Relaxed structures from a DFT study of these cases:
- tetrakis(ethylmethylamido)hafnium adsorbed on a full inhibitor layer of bis(dimethylamino)dimethylsilane (bound by SiMe2(NMe2)2 + H* → SiC4H12N* + C2H7N; 1.7 per nm²) on amorphous HfO2 with 6.7 OH per nm²
- the reaction Hf(NEtMe)4 → HfC12H32N4(H)* (in which the surface's O-H bond parts, with what it took from the surface in brackets; Hf(NEtMe)4 = tetrakis(ethylmethylamido)hafnium) at a full inhibitor layer of bis(dimethylamino)dimethylsilane (bound by SiMe2(NMe2)2 + H* → SiC4H12N* + C2H7N; 1.7 per nm²) on amorphous HfO2 with 6.7 OH per nm²
- the reaction O-H* + Hf(NEtMe)4 → O-Hf(NEtMe)3* + HNEtMe (Hf(NEtMe)4 = tetrakis(ethylmethylamido)hafnium) at a full inhibitor layer of bis(dimethylamino)dimethylsilane (bound by SiMe2(NMe2)2 + H* → SiC4H12N* + C2H7N; 1.7 per nm²) on amorphous HfO2 with 6.7 OH per nm²
- the reaction O-[C4H12NSi]* + Hf(NEtMe)4 → O-Hf(NEtMe)3* + [C4H12NSi]NEtMe (Hf(NEtMe)4 = tetrakis(ethylmethylamido)hafnium) at a full inhibitor layer of bis(dimethylamino)dimethylsilane (bound by SiMe2(NMe2)2 + H* → SiC4H12N* + C2H7N; 1.7 per nm²) on amorphous HfO2 with 6.7 OH per nm²
- tetrakis(ethylmethylamido)hafnium adsorbed on a full inhibitor layer of bis(dimethylamino)dimethylsilane (bound by SiMe2(NMe2)2 + H* → SiC4H12N* + C2H7N; 1.7 per nm²), less one molecule per cell, on amorphous HfO2 with 6.7 OH per nm²
- the reaction O-H* + Hf(NEtMe)4 → O-Hf(NEtMe)3* + HNEtMe (Hf(NEtMe)4 = tetrakis(ethylmethylamido)hafnium) at a full inhibitor layer of bis(dimethylamino)dimethylsilane (bound by SiMe2(NMe2)2 + H* → SiC4H12N* + C2H7N; 1.7 per nm²), less one molecule per cell, on amorphous HfO2 with 6.7 OH per nm²
- the reaction Hf(NEtMe)4 → HfC12H32N4(H)* (in which the surface's O-H bond parts, with what it took from the surface in brackets; Hf(NEtMe)4 = tetrakis(ethylmethylamido)hafnium) at a full inhibitor layer of bis(dimethylamino)dimethylsilane (bound by SiMe2(NMe2)2 + H* → SiC4H12N* + C2H7N; 1.7 per nm²), less one molecule per cell, on amorphous HfO2 with 6.7 OH per nm²
- the reaction O-[C4H12NSi]* + Hf(NEtMe)4 → O-Hf(NEtMe)3* + [C4H12NSi]NEtMe (Hf(NEtMe)4 = tetrakis(ethylmethylamido)hafnium) at a full inhibitor layer of bis(dimethylamino)dimethylsilane (bound by SiMe2(NMe2)2 + H* → SiC4H12N* + C2H7N; 1.7 per nm²), less one molecule per cell, on amorphous HfO2 with 6.7 OH per nm²

They can include metastable forms and reference structures, such as a clean host or a free molecule. Learned potentials proposed many of the starting structures, and made any amorphous part.

A slab (C20H68Hf29N6O63Si2), relaxed in r2SCAN+rVV10 with the first 49 atoms held:
188
Lattice="11.0452 0 0 -0.3012 10.8186 0 0 0 32.5" pbc="T T F"
H 3.936 6.808 6
O 4.147 7.473 6.655
H 0.503 1.544 7.021
H 2.618 3.776 7.005
O 1.034 0.885 7.479
O 1.971 3.436 7.627
H 6.892 8.544 7.691
O 1.544 9.102 7.869
O 9.528 8.735 8.066
Hf 3.057 7.979 8.209
H 4.377 10.627 8.22
O 2.018 6.307 8.3
O 4.565 9.685 8.312
O 6.901 8.257 8.61
Hf -0.088 9.996 8.559
O 10.165 4.413 8.75
Hf 2.333 1.742 8.914
O 4.261 1.958 8.916
Hf 1.026 4.792 8.981
H 6.879 6.044 8.958
O 9.872 0.572 9.287
O 6.962 5.309 9.578
O 7.571 2.533 9.751
Hf 8.725 8.243 9.782
O 1.72 0.124 9.932
Hf 5.617 9.168 10.042
O 1.548 3.061 10.13
Hf 8.717 4.309 10.109
O 3.958 7.954 10.117
Hf 5.618 2.347 10.356
O 9.403 6.454 10.389
O 10.53 9.066 10.431
O 5.564 0.263 10.567
Hf 8.797 1.012 10.78
O 7.66 9.826 10.836
O 0.983 5.385 10.872
O 5.046 4.194 10.951
O 6.887 7.56 10.973
O 9.74 2.813 11.216
Hf 6.206 5.764 11.69
O 1.466 8.172 11.661
Hf 0.733 10.249 11.7
Hf -0.152 6.857 11.828
Hf 0.517 3.438 11.92
O 7.726 4.499 11.956
O 4.279 2.079 12.061
O 6.846 1.814 12.203
Hf 3.387 7.977 12.179
O 5.192 9.052 12.168
O 9.959 0.181 12.271
O 0.997 1.494 12.359
O 4.189 6.126 12.357
Hf 5.154 0.301 12.631
O 10.288 5.039 12.607
O 2.779 10.185 12.554
Hf 7.392 8.717 12.727
Hf 4.049 3.947 12.845
O 9.416 8.1 12.78
O 2.07 4.035 13.155
O 6.755 6.906 13.463
O 6.704 10.475 13.465
Hf 7.468 3.164 13.593
O 5.801 4.326 13.667
O 0.446 9.91 13.728
O 0.378 6.868 13.931
Hf 10.789 1.076 14.007
O -0.045 3.165 14.224
O 3.01 8.093 14.235
O 8.86 1.771 14.299
O 4.173 10.813 14.536
Hf 10.236 5.158 14.595
Hf 10.16 8.605 14.736
O 3.828 2.697 14.751
O 8.278 4.733 14.816
O 7.966 8.788 14.802
Hf 2.24 10.055 14.758
O 6.512 1.882 15.011
Hf 7.9 0.164 15.123
O 1.543 1.218 15.107
Hf 1.895 3.336 15.109
H 5.762 4.927 15.14
O 3.255 5.181 15.195
Hf 7.428 6.747 15.342
Hf 1.955 6.769 15.374
O 9.622 10.533 15.397
O 9.456 6.86 15.638
O 0.765 5.031 15.845
O 1.008 8.616 15.846
Hf 4.814 1.412 15.915
O 5.882 5.42 16.022
O 6.54 0.016 16.696
O 6.609 7.878 16.819
O 3.055 10.767 16.756
H 6.171 9.895 16.954
Hf 4.177 4.941 17.099
O 2.632 3.435 17.157
O 2.955 6.709 17.215
O 5.189 3.024 17.259
H 6.138 3.165 17.346
H 7.998 4.112 17.261
H 6 7.453 17.429
H 8.908 2.661 17.634
H 0.438 0.524 17.702
H 2.876 7.522 17.816
H 0.131 9.59 17.823
H 1.99 3.53 17.871
H 9.628 4.251 17.892
C 8.7 3.68 17.979
H 4.824 9.082 17.95
Si 2.385 10.491 18.231
H 8.694 7.8 18.321
C 0.534 10.498 18.27
H 7.16 5.874 18.368
H 9.618 6.332 18.601
N 2.932 8.899 18.785
O 4.784 5.318 18.945
C 4.389 8.827 18.914
H 6.786 1.625 19.006
C 8.874 6.998 19.038
H 3.122 1.953 19.154
H 10.714 2.605 19.223
H 4.68 7.804 19.17
H 2.444 5.287 19.29
C 7.548 6.298 19.292
H 0.186 10.576 19.302
C 3.352 0.927 19.446
H 4.438 0.862 19.544
H 5.626 2.793 19.592
H 6.816 7.059 19.585
Si 8.041 3.594 19.727
H 1.765 3.693 19.694
H 0.156 5.652 19.667
H 4.803 9.502 19.671
C 6.623 2.388 19.776
H 1.19 8.239 19.755
H 9.292 7.44 19.943
H 10.096 1.141 20.005
C 2.244 8.404 19.981
C 2.025 4.692 20.102
C 10.38 2.189 20.174
N 7.515 5.216 20.32
H 2.69 7.456 20.293
H 2.923 0.761 20.44
C 0.722 5.344 20.547
H 6.617 1.874 20.736
N 9.289 2.959 20.737
H 2.311 9.089 20.839
H 0.195 2.193 20.853
Hf 5.001 5.181 20.962
N 3.03 4.547 21.139
H 0.092 4.664 21.118
H 6.388 8.219 21.1
H 0.918 6.231 21.153
H 9.298 5.752 21.388
C 8.224 5.655 21.544
H 4.314 9.67 21.675
H 4.748 2.116 21.787
H 7.832 6.621 21.864
H 2.076 2.873 22.025
N 4.955 6.982 21.982
C 5.836 8.14 22.04
H 8.798 1.373 22.06
C 8.944 2.465 22.058
H 5.893 10.29 22.167
C 2.449 3.877 22.288
H 8.059 4.944 22.344
C 5.168 9.488 22.327
H 8.019 2.918 22.414
N 5.532 3.905 22.566
C 5.241 2.49 22.686
H 1.6 4.432 22.709
H 9.738 2.695 22.779
H 6.595 7.994 22.832
H 6.148 1.884 22.853
H 3.285 7.811 23.015
H 3.187 3.765 23.075
C 4.02 6.999 23.102
H 3.461 6.067 23.155
H 4.824 9.559 23.359
H 4.57 2.264 23.524
H 6.321 5.485 23.671
C 6.099 4.424 23.809
H 7.067 3.933 24.032
H 4.544 7.13 24.062
H 4.236 4.708 24.904
C 5.226 4.276 25.058
H 5.102 3.235 25.357
H 5.696 4.8 25.893

A slab (C13H48Hf29N4O63Si), relaxed in r2SCAN+rVV10 with the first 49 atoms held:
158
Lattice="11.0452 0 0 -0.3012 10.8186 0 0 0 32.5" pbc="T T F"
H 3.936 6.808 6
O 4.147 7.473 6.655
H 0.503 1.544 7.021
H 2.618 3.776 7.005
O 1.034 0.885 7.479
O 1.971 3.436 7.627
H 6.892 8.544 7.691
O 1.544 9.102 7.869
O 9.528 8.735 8.066
Hf 3.057 7.979 8.209
H 4.377 10.627 8.22
O 2.018 6.307 8.3
O 4.565 9.685 8.312
O 6.901 8.257 8.61
Hf -0.088 9.996 8.559
O 10.165 4.413 8.75
Hf 2.333 1.742 8.914
O 4.261 1.958 8.916
Hf 1.026 4.792 8.981
H 6.879 6.044 8.958
O 9.872 0.572 9.287
O 6.962 5.309 9.578
O 7.571 2.533 9.751
Hf 8.725 8.243 9.782
O 1.72 0.124 9.932
Hf 5.617 9.168 10.042
O 1.548 3.061 10.13
Hf 8.717 4.309 10.109
O 3.958 7.954 10.117
Hf 5.618 2.347 10.356
O 9.403 6.454 10.389
O 10.53 9.066 10.431
O 5.564 0.263 10.567
Hf 8.797 1.012 10.78
O 7.66 9.826 10.836
O 0.983 5.385 10.872
O 5.046 4.194 10.951
O 6.887 7.56 10.973
O 9.74 2.813 11.216
Hf 6.206 5.764 11.69
O 1.466 8.172 11.661
Hf 0.733 10.249 11.7
Hf -0.152 6.857 11.828
Hf 0.517 3.438 11.92
O 7.726 4.499 11.956
O 4.279 2.079 12.061
O 6.846 1.814 12.203
Hf 3.387 7.977 12.179
O 5.192 9.052 12.168
O 9.963 0.171 12.266
O 4.178 6.117 12.341
O 0.991 1.487 12.352
O 2.79 10.184 12.546
Hf 5.149 0.298 12.633
O 10.296 5.038 12.6
Hf 7.387 8.709 12.735
Hf 4.037 3.974 12.809
O 9.41 8.1 12.786
O 2.076 3.951 13.157
O 6.748 6.898 13.459
O 6.692 10.466 13.485
Hf 7.494 3.138 13.595
O 5.804 4.283 13.603
O 0.456 9.911 13.733
O 0.379 6.879 13.919
Hf 10.794 1.066 14.001
O -0.059 3.158 14.234
O 3.017 8.124 14.24
O 8.867 1.736 14.272
O 4.438 0.11 14.529
Hf 10.237 5.158 14.586
Hf 10.159 8.6 14.744
O 8.295 4.71 14.806
O 7.951 8.777 14.825
Hf 2.254 10.088 14.768
H 5.805 4.893 14.903
O 3.878 2.811 15.016
O 3.238 5.233 15.049
Hf 7.907 0.142 15.138
O 1.57 1.224 15.094
O 6.559 1.882 15.066
Hf 1.885 3.329 15.133
Hf 7.426 6.722 15.354
Hf 1.94 6.805 15.364
O 9.628 10.523 15.401
O 9.465 6.85 15.638
O 0.767 5.049 15.825
O 5.891 5.353 15.821
O 0.999 8.627 15.862
Hf 4.894 1.397 16.019
O 6.22 10.742 16.693
Hf 4.216 4.833 16.849
O 3.116 10.726 16.777
O 6.599 7.714 16.897
H 6.106 9.802 16.936
H 8.014 2.713 17.245
O 2.446 3.61 17.218
O 2.952 6.588 17.178
O 5.064 2.934 17.446
H 7.917 4.422 17.53
H 6.026 7.209 17.493
H 10.261 3.779 17.595
H 1.732 4.161 17.566
H 0.102 10.134 17.638
H 3.004 7.382 17.772
H 0.793 1.006 17.926
C 8.168 3.475 18.028
H 5.823 3.012 18.104
Si 2.478 10.492 18.278
C 0.65 10.807 18.296
C 9.633 3.492 18.443
O 5.152 5.589 18.465
H 8.458 6.511 18.451
H 9.217 8.799 18.483
H 9.967 2.511 18.787
N 2.835 8.846 18.842
H 4.919 9.177 18.854
H 7.306 1.152 19.036
N 7.214 3.266 19.118
H 0.845 8.226 19.134
H 7.565 8.778 19.102
H 3.31 1.895 19.22
H 9.796 4.216 19.246
C 8.589 8.463 19.311
H 0.234 10.742 19.305
H 4.685 0.814 19.448
C 8.661 6.944 19.438
C 3.594 0.868 19.462
H 4.414 7.637 19.542
C 4.153 8.697 19.467
H 9.696 6.655 19.691
C 1.802 8.204 19.656
C 7.366 1.972 19.768
H 2.069 7.155 19.83
Hf 6.316 4.988 19.877
H 8.939 8.962 20.218
H 8.323 1.87 20.295
N 7.739 6.361 20.404
H 3.267 0.654 20.486
H 6.567 1.829 20.498
H 3.318 4.659 20.519
H 4.194 9.138 20.474
H 1.676 8.679 20.642
N 5.164 4.436 21.437
C 3.713 4.465 21.522
H 3.342 3.47 21.815
C 8.003 6.794 21.762
H 7.817 7.866 21.909
H 9.049 6.6 22.049
H 3.509 6.514 22.183
H 6.905 3.805 22.432
H 2.077 5.514 22.479
C 3.17 5.519 22.482
H 7.36 6.261 22.467
C 5.823 3.884 22.605
H 5.46 2.87 22.827
H 5.69 4.495 23.507
H 3.5 5.341 23.507

A molecule (C7H20N2Si), relaxed in r2SCAN+rVV10:
30
C7H20N2Si
Si -0.231 -0.486 -0.74
C -1.867 -1.38 -0.903
H -2.378 -1.487 0.057
H -2.523 -0.802 -1.559
H -1.766 -2.376 -1.341
C 0.585 -0.415 -2.423
H 0.817 -1.433 -2.746
H 1.523 0.144 -2.4
H -0.052 0.031 -3.19
C 0.517 -2.716 0.804
N 0.71 -1.333 0.431
C 2.027 -0.844 0.784
H -0.493 -3.046 0.564
H 0.663 -2.848 1.884
H 1.225 -3.39 0.298
H 2.19 -0.909 1.868
H 2.13 0.203 0.493
H 2.829 -1.419 0.297
C -0.086 2.255 2.046
C -0.945 1.353 1.167
N -0.394 1.132 -0.163
C -0.456 2.297 -1.02
H 0.912 1.831 2.165
H 0.017 3.255 1.621
H -0.535 2.363 3.035
H -1.958 1.78 1.087
H -1.049 0.381 1.658
H -0.077 2.062 -2.013
H -1.486 2.671 -1.132
H 0.149 3.123 -0.63

A slab (C16H57Hf29N5O63Si), relaxed in r2SCAN+rVV10 with the first 49 atoms held:
171
Lattice="11.0452 0 0 -0.3012 10.8186 0 0 0 32.5" pbc="T T F"
H 3.936 6.808 6
O 4.147 7.473 6.655
H 0.503 1.544 7.021
H 2.618 3.776 7.005
O 1.034 0.885 7.479
O 1.971 3.436 7.627
H 6.892 8.544 7.691
O 1.544 9.102 7.869
O 9.528 8.735 8.066
Hf 3.057 7.979 8.209
H 4.377 10.627 8.22
O 2.018 6.307 8.3
O 4.565 9.685 8.312
O 6.901 8.257 8.61
Hf -0.088 9.996 8.559
O 10.165 4.413 8.75
Hf 2.333 1.742 8.914
O 4.261 1.958 8.916
Hf 1.026 4.792 8.981
H 6.879 6.044 8.958
O 9.872 0.572 9.287
O 6.962 5.309 9.578
O 7.571 2.533 9.751
Hf 8.725 8.243 9.782
O 1.72 0.124 9.932
Hf 5.617 9.168 10.042
O 1.548 3.061 10.13
Hf 8.717 4.309 10.109
O 3.958 7.954 10.117
Hf 5.618 2.347 10.356
O 9.403 6.454 10.389
O 10.53 9.066 10.431
O 5.564 0.263 10.567
Hf 8.797 1.012 10.78
O 7.66 9.826 10.836
O 0.983 5.385 10.872
O 5.046 4.194 10.951
O 6.887 7.56 10.973
O 9.74 2.813 11.216
Hf 6.206 5.764 11.69
O 1.466 8.172 11.661
Hf 0.733 10.249 11.7
Hf -0.152 6.857 11.828
Hf 0.517 3.438 11.92
O 7.726 4.499 11.956
O 4.279 2.079 12.061
O 6.846 1.814 12.203
Hf 3.387 7.977 12.179
O 5.192 9.052 12.168
O 9.962 0.171 12.265
O 0.993 1.487 12.342
O 4.182 6.126 12.351
Hf 5.157 0.301 12.635
O 10.287 5.048 12.598
O 2.787 10.187 12.558
Hf 7.383 8.704 12.74
Hf 4.045 3.953 12.824
O 9.406 8.102 12.793
O 2.076 3.997 13.138
O 6.752 6.9 13.473
O 6.705 10.47 13.477
Hf 7.484 3.154 13.592
O 5.814 4.328 13.609
O 0.448 9.906 13.734
O 0.378 6.887 13.929
Hf 10.784 1.067 13.984
O -0.061 3.161 14.194
O 8.865 1.753 14.282
O 2.994 8.106 14.251
O 4.474 0.071 14.534
Hf 10.226 5.163 14.582
Hf 10.144 8.613 14.744
O 3.897 2.81 14.843
O 8.282 4.718 14.83
O 7.94 8.777 14.843
Hf 2.258 10.095 14.764
O 6.546 1.895 15.029
H 5.764 4.931 14.956
Hf 7.892 0.163 15.137
O 1.563 1.226 15.056
Hf 1.868 3.329 15.102
O 3.203 5.216 15.125
Hf 7.427 6.717 15.375
Hf 1.901 6.815 15.384
O 9.618 10.537 15.4
O 9.465 6.855 15.633
O 0.748 5.039 15.812
O 5.84 5.384 15.876
O 0.985 8.635 15.889
Hf 4.858 1.459 15.969
O 6.528 0.01 16.716
O 3.108 10.807 16.686
Hf 4.157 4.782 16.886
H 10.906 2.746 16.964
O 6.701 7.68 16.998
H 6.089 9.914 17.017
O 2.564 3.392 17.099
O 2.903 6.521 17.227
H 0.106 1.028 17.294
O 5.148 2.939 17.449
H 2.918 0.027 17.522
H 6.054 7.216 17.543
H 8.357 3.722 17.606
H 7.572 5.295 17.744
C 10.891 1.981 17.761
H 2.069 2.918 17.836
H 2.999 7.005 18.049
H 10.611 7.34 17.981
H 9.525 9.615 17.963
H 9.845 1.921 18.099
H 5.899 3.136 18.07
H 0.221 9.661 18.09
C 8.021 4.484 18.318
H 0.337 4.343 18.457
H 3.667 9.056 18.538
O 4.892 5.529 18.631
C 10.356 9.382 18.648
N 0.774 2.331 18.837
H 8.898 4.886 18.842
C 10.391 7.878 18.906
H 1.978 8.634 18.854
H 4.655 0.591 18.973
N 7.022 3.941 19.24
C 0.482 3.686 19.328
H 9.428 7.52 19.271
C 2.859 9.115 19.283
H 8.043 2.128 19.546
H 2.523 4.342 19.62
H 7.184 7.227 19.588
N 2.552 10.499 19.605
H 0.108 7.631 19.651
C 4.047 0.476 19.884
H 10.578 3.705 19.886
Si 5.879 5.137 19.853
H 8.14 10.149 19.891
N 10.249 10.2 19.856
Hf 1.086 0.619 20.054
C 7.601 2.946 20.128
H 3.728 1.496 20.152
C 1.594 4.258 20.188
H 3.169 8.536 20.163
C 6.77 6.671 20.433
H 1.326 5.259 20.533
C 9.001 9.994 20.56
H 5.129 9.809 20.652
H 6.833 2.518 20.772
H 8.394 3.363 20.769
H 4.528 3.393 21.015
H 6.081 7.339 20.959
H 8.913 8.979 20.965
C 4.633 10.721 20.986
H 1.788 3.633 21.062
H 7.588 6.434 21.12
H 5.715 0.616 21.259
C 4.969 4.356 21.282
H 10.205 1.857 21.43
H 8.91 10.687 21.398
H 4.152 5.01 21.597
N 1.146 1.359 21.923
H 4.052 10.484 21.88
H 5.623 4.204 22.145
C 10.902 1.931 22.276
H 3.145 1.387 22.476
H -0.054 3.001 22.517
C 2.166 1.549 22.934
H 10.421 1.426 23.123
H 2.154 2.598 23.273
H 1.768 10.4 23.821
C 2.019 0.625 24.138
H 1.066 0.778 24.647
H 2.817 0.806 24.862

A slab (C16H57Hf29N5O63Si), relaxed in r2SCAN+rVV10 with the first 49 atoms held:
171
Lattice="11.0452 0 0 -0.3012 10.8186 0 0 0 32.5" pbc="T T F"
H 3.936 6.808 6
O 4.147 7.473 6.655
H 0.503 1.544 7.021
H 2.618 3.776 7.005
O 1.034 0.885 7.479
O 1.971 3.436 7.627
H 6.892 8.544 7.691
O 1.544 9.102 7.869
O 9.528 8.735 8.066
Hf 3.057 7.979 8.209
H 4.377 10.627 8.22
O 2.018 6.307 8.3
O 4.565 9.685 8.312
O 6.901 8.257 8.61
Hf -0.088 9.996 8.559
O 10.165 4.413 8.75
Hf 2.333 1.742 8.914
O 4.261 1.958 8.916
Hf 1.026 4.792 8.981
H 6.879 6.044 8.958
O 9.872 0.572 9.287
O 6.962 5.309 9.578
O 7.571 2.533 9.751
Hf 8.725 8.243 9.782
O 1.72 0.124 9.932
Hf 5.617 9.168 10.042
O 1.548 3.061 10.13
Hf 8.717 4.309 10.109
O 3.958 7.954 10.117
Hf 5.618 2.347 10.356
O 9.403 6.454 10.389
O 10.53 9.066 10.431
O 5.564 0.263 10.567
Hf 8.797 1.012 10.78
O 7.66 9.826 10.836
O 0.983 5.385 10.872
O 5.046 4.194 10.951
O 6.887 7.56 10.973
O 9.74 2.813 11.216
Hf 6.206 5.764 11.69
O 1.466 8.172 11.661
Hf 0.733 10.249 11.7
Hf -0.152 6.857 11.828
Hf 0.517 3.438 11.92
O 7.726 4.499 11.956
O 4.279 2.079 12.061
O 6.846 1.814 12.203
Hf 3.387 7.977 12.179
O 5.192 9.052 12.168
O 9.96 0.16 12.26
O 0.981 1.476 12.337
O 4.172 6.112 12.331
O 2.804 10.174 12.546
Hf 5.137 0.298 12.638
O 10.297 5.037 12.596
Hf 7.38 8.702 12.741
Hf 4.025 4.003 12.77
O 9.408 8.09 12.789
O 2.087 3.867 13.159
O 6.737 6.887 13.461
O 6.678 10.457 13.495
Hf 7.475 3.122 13.614
O 5.772 4.247 13.614
O 0.463 9.903 13.731
O 0.393 6.867 13.915
Hf 10.792 1.062 13.984
O -0.07 3.152 14.229
O 3.027 8.113 14.243
O 8.862 1.727 14.256
O 4.412 0.202 14.529
Hf 10.227 5.146 14.581
Hf 10.165 8.59 14.741
O 8.281 4.701 14.809
O 7.943 8.759 14.831
Hf 2.261 10.096 14.78
H 5.79 4.9 14.905
O 3.206 5.183 15.001
Hf 7.91 0.136 15.137
O 1.572 1.219 15.076
O 6.573 1.866 15.114
Hf 1.869 3.321 15.162
O 3.893 2.851 15.298
Hf 7.429 6.709 15.364
Hf 1.942 6.797 15.358
O 9.625 10.511 15.365
O 9.468 6.838 15.624
O 0.751 5.044 15.82
O 5.87 5.351 15.825
O 0.997 8.611 15.863
Hf 4.937 1.333 16.13
O 3.167 10.635 16.722
O 6.268 10.704 16.727
Hf 4.202 4.66 16.79
O 6.659 7.667 16.956
H 6.177 9.773 17.011
O 2.978 6.453 17.14
H 0.034 10.797 17.142
H 10.796 2.4 17.224
O 2.357 3.598 17.257
H 6.055 7.158 17.516
H 9.396 1.406 17.613
O 5.076 2.838 17.578
H 1.685 4.181 17.63
H 2.788 10.408 17.59
H 7.449 4.623 17.654
H 8.023 2.99 17.923
H 3.202 6.962 17.923
H 9.089 9.369 17.936
C 10.391 1.697 17.959
C 0.247 0.484 18.108
H 0.154 6.11 18.079
H 0.792 7.724 18.319
H 1.254 0.832 18.368
H 5.663 3.025 18.371
C 7.814 3.939 18.422
O 4.984 5.508 18.482
C 0.108 6.977 18.741
H 10.146 7.387 18.676
H 4.234 8.601 18.685
H 8.756 4.331 18.832
H 10.274 2.226 18.909
C 9.207 9.844 18.924
H 8.437 10.624 19.001
H 4.842 0.143 19.108
H 2.975 1.796 19.054
N 10.544 10.36 19.132
H 7.72 6.818 19.227
N 6.791 3.757 19.455
H 2.945 7.75 19.593
C 3.612 8.619 19.596
H 8.972 9.089 19.678
N 2.858 9.857 19.716
Si 5.886 5.236 19.799
C 4.093 0.14 19.922
C 3.437 1.505 19.999
H 7.523 1.897 20.105
C 7.087 6.634 20.099
H 4.194 2.258 20.219
H 1.395 6.01 20.185
C 0.456 6.597 20.169
H 6.567 7.571 20.317
H 4.299 8.473 20.446
Hf 0.892 9.673 20.421
C 7.254 2.877 20.517
H 10.724 5.915 20.554
H 2.68 1.536 20.787
H 4.376 10.78 20.843
H 8.144 3.272 21.032
H 7.737 6.41 20.951
N 0.569 7.747 21.05
H 4.107 4.176 21.196
H 6.468 2.726 21.258
C 4.824 4.991 21.309
H 10.587 1.334 21.402
H 4.248 5.908 21.47
N 1.035 0.056 22.042
H 5.41 4.813 22.214
C 0.144 1.173 22.301
C 0.609 7.33 22.439
H 0.737 2.091 22.459
H 1.46 6.66 22.642
H 10.741 6.784 22.72
H 2.494 9.947 22.726
C 1.781 10.722 23.035
H 0.692 8.192 23.104
H 2.655 0.835 23.164
H 9.643 0.08 23.345
C 10.262 0.967 23.495
H 9.606 1.83 23.622
H 1.402 10.426 24.022
H 10.82 0.839 24.424

A slab (C16H57Hf29N5O63Si), relaxed in r2SCAN+rVV10 with the first 49 atoms held:
171
Lattice="11.0452 0 0 -0.3012 10.8186 0 0 0 32.5" pbc="T T F"
H 3.936 6.808 6
O 4.147 7.473 6.655
H 0.503 1.544 7.021
H 2.618 3.776 7.005
O 1.034 0.885 7.479
O 1.971 3.436 7.627
H 6.892 8.544 7.691
O 1.544 9.102 7.869
O 9.528 8.735 8.066
Hf 3.057 7.979 8.209
H 4.377 10.627 8.22
O 2.018 6.307 8.3
O 4.565 9.685 8.312
O 6.901 8.257 8.61
Hf -0.088 9.996 8.559
O 10.165 4.413 8.75
Hf 2.333 1.742 8.914
O 4.261 1.958 8.916
Hf 1.026 4.792 8.981
H 6.879 6.044 8.958
O 9.872 0.572 9.287
O 6.962 5.309 9.578
O 7.571 2.533 9.751
Hf 8.725 8.243 9.782
O 1.72 0.124 9.932
Hf 5.617 9.168 10.042
O 1.548 3.061 10.13
Hf 8.717 4.309 10.109
O 3.958 7.954 10.117
Hf 5.618 2.347 10.356
O 9.403 6.454 10.389
O 10.53 9.066 10.431
O 5.564 0.263 10.567
Hf 8.797 1.012 10.78
O 7.66 9.826 10.836
O 0.983 5.385 10.872
O 5.046 4.194 10.951
O 6.887 7.56 10.973
O 9.74 2.813 11.216
Hf 6.206 5.764 11.69
O 1.466 8.172 11.661
Hf 0.733 10.249 11.7
Hf -0.152 6.857 11.828
Hf 0.517 3.438 11.92
O 7.726 4.499 11.956
O 4.279 2.079 12.061
O 6.846 1.814 12.203
Hf 3.387 7.977 12.179
O 5.192 9.052 12.168
O 9.962 0.169 12.264
O 0.993 1.488 12.341
O 4.182 6.124 12.348
Hf 5.157 0.3 12.634
O 10.287 5.046 12.597
O 2.787 10.186 12.556
Hf 7.383 8.703 12.74
Hf 4.045 3.955 12.822
O 9.405 8.103 12.792
O 2.077 3.991 13.14
O 6.751 6.899 13.472
O 6.706 10.469 13.476
Hf 7.484 3.152 13.593
O 5.813 4.323 13.608
O 0.447 9.907 13.733
O 0.377 6.886 13.928
Hf 10.785 1.068 13.984
O -0.062 3.161 14.197
O 2.994 8.104 14.249
O 8.866 1.751 14.279
O 4.472 0.074 14.532
Hf 10.224 5.162 14.581
Hf 10.143 8.613 14.743
O 8.28 4.717 14.833
O 7.94 8.777 14.842
Hf 2.258 10.093 14.763
O 3.899 2.814 14.866
H 5.762 4.93 14.946
O 1.566 1.227 15.05
O 6.549 1.893 15.031
Hf 7.894 0.161 15.136
Hf 1.865 3.33 15.105
O 3.199 5.215 15.119
Hf 7.427 6.718 15.376
Hf 1.899 6.813 15.386
O 9.619 10.536 15.4
O 9.465 6.855 15.631
O 0.745 5.04 15.811
O 5.835 5.382 15.867
O 0.984 8.636 15.885
Hf 4.864 1.451 15.973
O 6.529 0 16.712
O 3.109 10.798 16.681
Hf 4.155 4.774 16.88
H 10.892 2.622 16.976
O 6.702 7.674 16.998
H 6.097 9.904 17.013
O 2.542 3.412 17.107
O 2.907 6.52 17.224
H 0.19 0.925 17.316
H 2.939 0.008 17.529
O 5.129 2.926 17.463
H 7.422 4.866 17.528
H 6.068 7.199 17.548
C 10.92 1.863 17.779
H 2.071 2.912 17.839
H 8.374 3.42 17.812
H 10.552 7.288 17.944
H 3.007 7.008 18.042
H 9.879 1.74 18.121
H 5.832 3.078 18.148
H 9.499 9.548 18.106
H 0.206 9.604 18.07
C 7.94 4.299 18.301
H 0.27 4.259 18.437
H 3.709 9.04 18.525
O 4.914 5.53 18.607
H 8.761 4.905 18.709
C 10.397 9.306 18.7
H 4.754 0.541 18.874
N 0.784 2.272 18.85
C 10.465 7.795 18.908
H 2.031 8.644 18.933
C 0.435 3.622 19.319
N 6.975 3.887 19.324
C 2.938 9.123 19.307
H 9.563 7.421 19.394
H 7.3 7.162 19.512
H 0.278 7.523 19.529
H 2.443 4.373 19.596
N 2.662 10.519 19.612
C 4.18 0.483 19.813
H 8.04 2.154 19.86
H 10.528 3.611 19.873
Si 5.875 5.164 19.856
N 10.401 10.09 19.936
H 3.893 1.519 20.049
Hf 1.177 0.594 20.081
C 1.522 4.25 20.172
H 3.284 8.559 20.184
H 8.308 9.997 20.213
C 7.606 3.045 20.33
C 6.824 6.686 20.373
H 1.209 5.24 20.512
H 5.244 9.804 20.593
H 6.149 7.421 20.822
C 9.245 9.83 20.769
H 8.418 3.565 20.865
C 4.803 10.755 20.898
H 1.749 3.64 21.049
H 5.927 0.631 21.08
H 6.872 2.716 21.067
H 4.473 3.515 21.095
H 7.598 6.454 21.111
H 9.221 8.797 21.136
C 4.908 4.495 21.307
H 10.27 1.815 21.503
H 4.083 5.176 21.533
H 9.246 10.484 21.642
H 4.266 10.594 21.836
N 1.233 1.352 21.942
H 5.523 4.41 22.206
C -0.053 1.909 22.327
H 3.247 1.408 22.43
H 0.028 2.982 22.554
C 2.281 1.56 22.921
H 10.546 1.406 23.195
H 2.265 2.61 23.257
H 1.943 10.411 23.812
C 2.185 0.635 24.131
H 1.245 0.774 24.666
H 3 0.831 24.831
